Relaxed structures: P63/mmc Hf2S(10-10) on Pbcn W2C(101)

2 cells of Hf2S(10-10) on 2 of W2C(101), with [1-210] along [10-1]; the film is strained by +4.1% and +3.5% in the plane and −3.1% along its normal. The learned potential PET-MAD placed the film on the substrate, for up to three pairs of terminations. DFT then relaxed up to 6 Å on each side of the interface, with the rest of the substrate held and the rest of the film rigid, and the same atoms of each slab alone.

The interface (28 C, 32 Hf, 16 S and 56 W atoms), relaxed in r2SCAN+rVV10:
132
Lattice="0 7.0081 0 -12.126 0 0 0 0 36" pbc="T T F"
C -9.973 1.504 6.506
C -3.91 1.504 6.506
W -8.326 2.775 6.654
W -2.263 2.775 6.654
W -11.466 2.984 6.734
W -5.403 2.984 6.734
C -11.417 5.002 6.728
C -5.354 5.002 6.728
W -11.27 6.998 7.165
W -5.207 6.998 7.165
W -8.492 0.186 7.281
W -2.429 0.186 7.281
W -9.813 4.924 8.151
W -3.751 4.924 8.151
W -6.813 4.869 8.291
W -0.75 4.869 8.291
C -8.355 3.426 8.546
C -2.292 3.426 8.546
C -6.799 6.933 8.526
C -0.736 6.933 8.526
W -9.878 1.967 8.827
W -6.773 2.012 8.78
W -3.815 1.967 8.827
W -0.71 2.012 8.78
W -11.366 6.766 10.02
W -8.348 6.793 9.981
W -5.303 6.766 10.02
W -2.285 6.793 9.981
C -9.831 5.332 10.247
C -3.768 5.332 10.247
C -11.383 1.848 10.311
C -5.32 1.848 10.311
W -11.38 3.945 10.537
W -5.317 3.945 10.537
W -8.341 3.887 10.584
W -2.277 3.887 10.584
W -9.839 1.732 11.723
W -3.776 1.732 11.723
W -6.808 1.69 11.771
W -0.745 1.69 11.771
C -8.36 0.271 12.03
C -2.297 0.271 12.03
C -6.797 3.775 12.03
C -0.734 3.775 12.03
W -9.839 5.818 12.336
W -3.776 5.818 12.336
W -6.808 5.861 12.289
W -0.745 5.861 12.289
W -2.308 3.66 13.448
W -11.368 3.606 13.494
W -8.35 3.637 13.453
W -5.313 3.601 13.504
C -9.826 2.186 13.8
C -3.769 2.195 13.813
C -11.386 5.699 13.756
C -5.322 5.706 13.774
W -11.373 0.778 14.024
W -8.336 0.727 14.109
W -2.299 0.724 14.08
W -5.31 0.789 14.086
W -9.83 5.582 15.185
W -3.772 5.582 15.223
W -0.777 5.557 15.191
W -6.783 5.536 15.288
C -8.333 4.08 15.437
C -0.762 0.622 15.51
C -2.281 4.101 15.496
C -6.79 0.599 15.605
W -0.686 2.71 15.723
W -6.732 2.691 15.844
W -9.853 2.623 15.858
W -3.712 2.599 15.918
W -11.376 0.493 16.91
W -8.379 0.442 16.981
W -5.264 0.447 17.046
W -2.308 0.464 16.952
W -11.453 4.565 17.293
C -9.889 6.019 17.263
C -3.725 6.044 17.343
C -11.655 2.496 17.435
C -5.209 2.485 17.438
W -8.407 4.528 17.412
W -5.222 4.564 17.39
W -2.235 4.597 17.511
Hf -10.174 2.513 18.988
Hf -6.736 2.479 18.966
Hf -3.507 2.549 19.067
Hf -6.728 6.054 19.187
Hf -0.633 0.68 19.34
S -8.494 0.79 19.447
Hf -10.205 6.012 19.479
Hf -3.583 6.135 19.63
S -8.503 4.224 19.746
Hf -0.593 4.235 19.759
S -1.578 2.335 20.996
S -1.484 6.104 21.119
S -7.126 2.48 21.494
S -7.193 6.018 21.616
Hf -5.414 0.735 22.062
Hf -9.073 0.765 22.112
Hf -5.433 4.271 22.055
Hf -9.131 4.222 22.168
Hf -11.647 2.467 22.664
Hf -11.595 6.023 22.772
Hf -3.099 2.506 22.956
Hf -3.117 6.002 23.032
S -1.244 0.749 23.902
S -1.244 4.253 23.902
S -7.307 0.743 24.011
S -7.307 4.247 24.011
Hf -9.11 2.496 24.967
Hf -5.502 2.497 24.96
Hf -9.11 6 24.967
Hf -5.502 6.001 24.96
Hf -11.551 0.744 25.757
Hf -3.063 0.746 25.757
Hf -11.551 4.248 25.757
Hf -3.063 4.25 25.757
S -1.247 2.5 26.648
S -1.247 6.004 26.648
S -7.308 2.494 27.065
S -7.308 5.998 27.065
Hf -9.277 0.743 27.661
Hf -5.34 0.745 27.657
Hf -9.277 4.247 27.661
Hf -5.34 4.249 27.657
Hf -11.661 2.497 28.547
Hf -2.961 2.501 28.546
Hf -11.661 6.001 28.547
Hf -2.961 6.005 28.546
S -1.247 0.749 29.522
S -1.247 4.253 29.522

The strained slab of P63/mmc Hf2S(10-10) alone (32 Hf and 16 S atoms), relaxed in r2SCAN+rVV10:
48
Lattice="0 7.0081 0 -12.126 0 0 0 0 25.6" pbc="T T F"
S -7.289 0.784 7.172
S -7.289 4.288 7.172
Hf -8.998 2.537 8.185
Hf -5.578 2.537 8.185
Hf -8.998 6.041 8.185
Hf -5.578 6.041 8.185
Hf -11.387 0.785 9.059
Hf -3.189 0.785 9.058
Hf -11.387 4.289 9.059
Hf -3.189 4.289 9.058
S -1.225 2.537 9.646
S -1.225 6.041 9.646
S -7.288 2.535 10.091
S -7.288 6.04 10.091
Hf -9.1 0.783 11.03
Hf -5.476 0.784 11.028
Hf -9.1 4.287 11.03
Hf -5.476 4.288 11.028
Hf -11.56 2.537 11.782
Hf -3.015 2.537 11.78
Hf -11.56 6.041 11.782
Hf -3.015 6.041 11.78
S -1.225 0.786 12.736
S -1.225 4.291 12.736
S -7.288 0.781 12.844
S -7.288 4.285 12.844
Hf -9.091 2.534 13.8
Hf -5.483 2.534 13.793
Hf -9.091 6.038 13.8
Hf -5.483 6.039 13.793
Hf -11.532 0.782 14.59
Hf -3.044 0.784 14.59
Hf -11.532 4.286 14.59
Hf -3.044 4.288 14.59
S -1.228 2.538 15.482
S -1.228 6.042 15.482
S -7.288 2.532 15.898
S -7.288 6.036 15.898
Hf -9.258 0.781 16.494
Hf -5.321 0.783 16.49
Hf -9.258 4.285 16.494
Hf -5.321 4.287 16.49
Hf -11.642 2.535 17.381
Hf -2.942 2.539 17.379
Hf -11.642 6.039 17.381
Hf -2.942 6.043 17.379
S -1.228 0.787 18.355
S -1.228 4.291 18.355

The interface (28 C, 32 Hf, 16 S and 56 W atoms), relaxed in r2SCAN+rVV10:
132
Lattice="0 7.0081 0 -12.126 0 0 0 0 38.4" pbc="T T F"
C -9.976 1.391 7.528
C -3.913 1.391 7.528
W -11.318 2.894 7.742
W -5.255 2.894 7.742
C -11.453 4.933 7.679
C -5.389 4.933 7.679
W -11.368 6.919 8.08
W -5.305 6.919 8.08
W -8.529 0.171 8.234
W -2.466 0.171 8.234
W -9.796 4.923 9.138
W -3.732 4.923 9.138
C -8.334 3.446 9.337
C -2.271 3.446 9.337
W -6.819 4.829 9.267
W -0.755 4.829 9.267
C -6.81 6.939 9.468
C -0.747 6.939 9.468
W -9.818 2.037 9.682
W -3.755 2.037 9.682
W -6.808 2.058 9.65
W -0.745 2.058 9.65
W -11.357 6.781 10.946
W -8.329 6.783 10.898
W -5.294 6.781 10.946
W -2.266 6.783 10.898
C -11.379 1.851 11.177
C -5.316 1.851 11.177
C -9.837 5.332 11.187
C -3.774 5.332 11.187
W -11.393 3.931 11.451
W -8.351 3.883 11.517
W -5.33 3.931 11.451
W -2.288 3.883 11.517
W -9.839 1.732 12.636
W -3.776 1.732 12.636
W -6.808 1.69 12.683
W -0.745 1.69 12.683
C -8.36 0.271 12.943
C -2.297 0.271 12.943
C -6.797 3.775 12.943
C -0.734 3.775 12.943
W -9.839 5.818 13.249
W -3.776 5.818 13.249
W -6.808 5.861 13.202
W -0.745 5.861 13.202
W -8.36 3.611 14.329
W -11.388 3.598 14.426
W -5.299 3.588 14.402
W -2.279 3.644 14.394
C -9.844 2.158 14.68
C -3.747 2.176 14.699
C -11.396 5.695 14.684
C -5.308 5.685 14.676
W -8.354 0.708 15.013
W -2.27 0.71 15.03
W -11.392 0.781 14.997
W -5.292 0.773 14.991
W -6.795 5.531 16.122
W -9.812 5.568 16.107
W -3.754 5.572 16.139
W -0.725 5.534 16.202
C -8.349 4.088 16.329
C -6.853 0.58 16.462
C -0.777 0.595 16.534
C -2.253 4.125 16.492
W -9.829 2.597 16.747
W -6.796 2.68 16.664
W -3.739 2.635 16.767
W -0.725 2.704 16.754
W -5.271 0.473 17.805
W -11.323 0.427 17.881
W -2.346 0.462 18.028
W -8.346 0.557 17.96
C -11.318 2.48 18.238
C -5.281 2.492 18.207
W -5.367 4.549 18.172
C -9.723 6.024 18.169
W -8.351 4.427 18.341
W -11.313 4.593 18.291
C -3.826 6.001 18.268
W -2.431 4.497 18.576
W -3.668 2.234 19.623
W -9.783 2.64 19.633
Hf -0.722 2.321 19.816
Hf -6.548 2.405 20.011
Hf -0.642 6.123 19.977
S -6.818 4.871 20.083
Hf -9.558 5.872 20.4
Hf -4.623 6.186 20.452
S -8.423 0.959 20.602
Hf -2.509 4.106 21.616
Hf -2.478 0.747 21.732
Hf -11.151 4.027 21.75
S -0.747 2.399 22.499
S -0.77 5.877 22.504
S -6.651 2.661 22.598
S -6.445 6.182 22.608
Hf -8.467 0.858 23.324
Hf -8.526 4.309 23.391
Hf -4.866 0.94 23.483
Hf -4.868 4.357 23.521
Hf -10.9 6.085 24.242
Hf -10.897 2.504 24.421
Hf -2.462 2.577 24.447
Hf -2.502 6.077 24.417
S -0.647 0.823 25.293
S -0.647 4.327 25.293
S -6.71 0.817 25.402
S -6.71 4.321 25.402
Hf -8.513 2.57 26.358
Hf -4.905 2.57 26.351
Hf -8.513 6.074 26.358
Hf -4.905 6.074 26.351
Hf -10.954 0.818 27.148
Hf -2.466 0.82 27.147
Hf -10.954 4.322 27.148
Hf -2.466 4.324 27.147
S -0.65 2.574 28.039
S -0.65 6.078 28.039
S -6.711 2.568 28.456
S -6.711 6.072 28.456
Hf -4.743 0.819 29.048
Hf -4.743 4.323 29.048
Hf -8.68 0.817 29.052
Hf -8.68 4.321 29.052
Hf -11.064 2.571 29.938
Hf -2.364 2.575 29.936
Hf -11.064 6.075 29.938
Hf -2.364 6.079 29.936
S -0.65 0.823 30.913
S -0.65 4.327 30.913

The interface (28 C, 32 Hf, 16 S and 56 W atoms), relaxed in r2SCAN+rVV10:
132
Lattice="0 7.0081 0 -12.126 0 0 0 0 38.4" pbc="T T F"
W -9.562 5.11 7.459
W -3.498 5.11 7.459
C -9.894 1.536 8.25
C -3.831 1.536 8.25
W -8.386 2.931 8.263
W -2.323 2.931 8.263
C -11.403 5.04 8.296
C -5.34 5.04 8.296
W -11.444 2.938 8.362
W -5.381 2.938 8.362
W -8.504 0.082 8.841
W -2.441 0.082 8.841
W -11.252 0.052 8.857
W -5.189 0.052 8.857
W -9.836 4.843 9.95
W -6.738 4.824 9.886
W -3.773 4.843 9.95
W -0.675 4.824 9.886
C -8.308 3.395 10.229
C -2.245 3.395 10.229
C -6.834 6.902 10.161
C -0.771 6.902 10.161
W -6.752 1.988 10.441
W -0.689 1.988 10.441
W -9.843 1.952 10.53
W -3.78 1.952 10.53
W -8.347 6.801 11.644
W -2.284 6.801 11.644
W -11.386 6.759 11.677
W -5.323 6.759 11.677
C -11.384 1.841 11.979
C -5.32 1.841 11.979
C -9.828 5.354 11.995
C -3.765 5.354 11.995
W -11.38 3.939 12.225
W -5.317 3.939 12.225
W -8.333 3.882 12.268
W -2.27 3.882 12.268
W -9.839 1.732 13.406
W -3.776 1.732 13.406
W -6.808 1.69 13.454
W -0.745 1.69 13.454
C -8.36 0.271 13.713
C -2.297 0.271 13.713
C -6.797 3.775 13.713
C -0.734 3.775 13.713
W -3.816 5.832 14.016
W -6.829 5.858 14.005
W -0.739 5.859 13.978
W -9.844 5.815 14.051
W -2.342 3.637 15.095
W -11.382 3.579 15.19
W -8.351 3.643 15.203
W -5.376 3.608 15.237
C -9.825 2.194 15.522
C -3.817 2.187 15.471
C -11.329 5.668 15.507
C -5.361 5.707 15.49
W -2.302 0.73 15.712
W -11.35 0.761 15.749
W -8.314 0.75 15.772
W -5.362 0.808 15.775
W -3.735 5.516 16.839
W -0.774 5.503 16.834
W -6.839 5.515 17.008
W -9.811 5.561 17.111
C -0.755 0.568 17.169
C -2.269 4.084 17.196
C -6.84 0.597 17.308
W -0.745 2.679 17.301
C -8.328 4.097 17.327
W -3.74 2.651 17.54
W -9.757 2.603 17.62
W -6.782 2.708 17.591
W -2.489 0.5 18.353
W -8.536 0.446 18.569
W -11.419 0.492 18.68
W -5.264 0.524 18.663
C -3.726 6.003 18.835
C -11.488 2.523 18.876
W -11.415 4.552 18.937
W -5.226 4.633 18.976
C -5.383 2.554 19.319
C -10.004 6.093 19.657
S -1.431 4.336 20.185
S -1.41 0.73 20.386
Hf -3.361 2.501 20.575
Hf -3.367 6.037 20.919
Hf -11.882 2.572 21.115
Hf -9.334 4.381 21.115
Hf -11.892 6.016 21.242
Hf -9.383 0.669 21.292
Hf -6.023 0.767 21.318
Hf -5.841 4.149 21.605
S -7.764 2.513 22.292
S -7.676 5.977 22.36
S -1.777 2.539 22.795
S -1.742 6.006 22.927
Hf -3.609 0.816 23.577
Hf -12.04 0.774 23.731
Hf -3.58 4.232 23.652
Hf -12.024 4.262 23.783
Hf -9.56 2.527 24.258
Hf -9.564 6.015 24.261
Hf -6.056 2.508 24.41
Hf -6.004 6.034 24.4
S -7.855 0.769 25.363
S -7.855 4.273 25.363
S -1.792 0.763 25.471
S -1.792 4.268 25.471
Hf -12.114 2.517 26.42
Hf -3.595 2.516 26.427
Hf -12.114 6.021 26.42
Hf -3.595 6.02 26.427
Hf -9.674 0.766 27.217
Hf -6.036 0.764 27.217
Hf -9.674 4.27 27.217
Hf -6.036 4.268 27.217
S -7.858 2.52 28.109
S -7.858 6.024 28.109
S -1.793 2.514 28.525
S -1.793 6.018 28.525
Hf -11.951 0.765 29.117
Hf -3.762 0.763 29.121
Hf -11.951 4.269 29.117
Hf -3.762 4.267 29.121
Hf -9.572 2.521 30.006
Hf -6.146 2.517 30.008
Hf -9.572 6.025 30.006
Hf -6.146 6.021 30.008
S -7.858 0.769 30.982
S -7.858 4.273 30.982
